Relaxed surfaces of Ta2Ni3Ru3 (P-6m2)

Miller indices refer to the conventional cell with roughly a = 5.3 Å, c = 4.3 Å. A slab's termination, or an adsorbate's site, needn't be the most stable one. Unless it was free, the lattice is the bulk crystal's, which may come from another functional.

A (0001) slab (9 Ni, 9 Ru and 6 Ta atoms, net moment 3.9 μB), relaxed in r2SCAN with the first 8 atoms held:
24
Lattice="5.404 0 0 -2.702 4.68 0 0 0 25.5173" pbc="T T F"
Ni 1.322 0.763 11.697
Ni 4.082 0.763 11.697
Ta 0 3.12 11.697
Ni 2.702 3.154 11.697
Ru 0 1.498 13.82
Ta 2.702 1.56 13.82
Ru -1.404 3.931 13.82
Ru 1.404 3.931 13.82
Ni 1.43 0.826 7.472
Ni 3.974 0.826 7.472
Ni 2.702 3.028 7.472
Ta 0 3.12 7.632
Ru 0 1.507 9.56
Ta 2.702 1.56 9.578
Ru -1.397 3.926 9.56
Ru 1.397 3.926 9.56
Ta 0 3.12 15.926
Ni 1.282 0.74 15.955
Ni 4.122 0.74 15.955
Ni 2.702 3.2 15.955
Ta 2.702 1.56 17.867
Ru 0 1.543 18.048
Ru -1.366 3.909 18.048
Ru 1.366 3.909 18.048

A (10-10) slab (9 Ni, 9 Ru and 6 Ta atoms, net moment 3.5 μB), relaxed in r2SCAN with the first 8 atoms held:
24
Lattice="4.2469 0 0 0 5.404 0 0 0 27.4276" pbc="T T F"
Ru 2.123 1.404 12.13
Ru 2.123 4 12.13
Ta 0 0 12.941
Ni 0 2.702 12.907
Ta 2.123 2.702 14.501
Ru 2.123 0 14.562
Ni 0 1.322 15.298
Ni 0 4.082 15.298
Ru 2.123 1.304 7.471
Ru 2.123 4.1 7.471
Ni 0 0 8.184
Ta 0 2.702 8.357
Ta 2.123 0 9.759
Ru 2.123 2.702 9.866
Ni 0 1.385 10.63
Ni 0 4.019 10.63
Ru 2.123 1.313 16.822
Ru 2.123 4.091 16.822
Ni 0 0 17.544
Ta 0 2.702 17.626
Ta 2.123 0 19.05
Ru 2.123 2.702 19.34
Ni 0 1.355 19.805
Ni 0 4.049 19.805

A (20-21) slab (15 Ni, 15 Ru and 10 Ta atoms, net moment 4.6 μB), relaxed in r2SCAN with the first 8 atoms held:
40
Lattice="5.404 0 0 2.702 9.6978 0 0 0 23.5231" pbc="T T F"
Ni 5.404 6.703 11.549
Ni 1.38 1.829 11.593
Ni 4.024 1.829 11.593
Ta 2.702 6.687 11.579
Ta 5.404 4.074 11.92
Ru 4.106 8.938 11.893
Ru 6.702 8.938 11.893
Ru 2.702 4.044 11.974
Ni 1.333 4.09 7.589
Ni 4.071 4.09 7.589
Ta 5.404 9.029 7.649
Ru 5.404 6.374 7.738
Ni 2.702 8.867 7.682
Ru 1.271 1.511 7.794
Ru 4.133 1.512 7.794
Ta 2.702 6.32 7.953
Ni 5.404 2.973 9.501
Ni 4.103 7.798 9.541
Ni 6.705 7.798 9.541
Ta 2.702 2.957 9.556
Ru 4.118 5.232 9.82
Ru 6.691 5.232 9.82
Ru 2.702 0.324 9.909
Ta 5.404 0.373 9.877
Ni 2.702 0.743 13.556
Ni 4.067 5.544 13.648
Ni 6.741 5.545 13.648
Ta 5.404 0.651 13.673
Ru 1.39 2.951 13.949
Ru 4.014 2.951 13.949
Ta 5.404 7.792 13.928
Ru 2.702 7.699 14.083
Ni 2.702 4.574 15.484
Ta 5.404 4.257 15.613
Ni 4.114 9.274 15.634
Ni 6.693 9.274 15.633
Ta 2.701 1.852 15.823
Ru 4.131 6.645 15.964
Ru 6.676 6.645 15.965
Ru 5.403 1.717 16.079

A (30-31) slab (21 Ni, 21 Ru and 14 Ta atoms, net moment 7.4 μB), relaxed in r2SCAN with the first 24 atoms held:
56
Lattice="5.404 0 0 2.702 13.5731 0 0 0 24.5077" pbc="T T F"
Ta 2.702 7.435 10.41
Ni 5.404 7.447 10.379
Ru 4.106 9.708 10.381
Ru 6.702 9.708 10.381
Ta 5.404 4.904 11.142
Ni 1.38 2.636 11.158
Ni 4.024 2.636 11.158
Ru 2.702 4.883 11.2
Ru 1.404 0.121 11.846
Ru 4 0.121 11.846
Ni 5.404 11.433 11.843
Ta 2.702 11.422 11.875
Ni 1.38 6.622 12.623
Ni 4.024 6.622 12.623
Ta 5.404 8.89 12.607
Ru 2.702 8.869 12.665
Ni 2.702 1.847 13.307
Ta 5.404 1.835 13.339
Ru 1.404 4.108 13.31
Ru 4 4.108 13.31
Ni 4.024 10.609 14.087
Ni 6.784 10.609 14.087
Ru 2.702 12.856 14.129
Ta 5.404 12.877 14.071
Ru 1.304 1.716 7.493
Ru 4.1 1.716 7.493
Ni 2.702 12.984 7.7
Ta 5.404 13.119 7.674
Ru 5.404 10.53 8.158
Ni 4.08 8.265 8.316
Ni 6.728 8.265 8.316
Ta 2.702 10.508 8.361
Ni 5.404 3.47 8.91
Ru 1.271 5.748 8.915
Ru 4.133 5.748 8.915
Ta 2.702 3.455 9.019
Ru 2.702 0.912 9.744
Ta 5.404 0.946 9.674
Ni 4.105 12.214 9.71
Ni 6.703 12.214 9.71
Ni 2.702 5.851 14.745
Ta 5.404 5.799 14.805
Ru 4.015 8.096 14.777
Ru 6.793 8.096 14.777
Ta 2.702 3.276 15.415
Ni 1.367 1.036 15.496
Ni 4.037 1.036 15.496
Ru 5.404 3.212 15.666
Ni 2.702 9.927 16.06
Ta 5.404 9.674 16.209
Ru 4.102 12.058 16.2
Ru 6.706 12.058 16.2
Ni 1.393 5.075 16.812
Ni 4.011 5.075 16.812
Ta 2.702 7.376 16.812
Ru 5.404 7.259 17.079
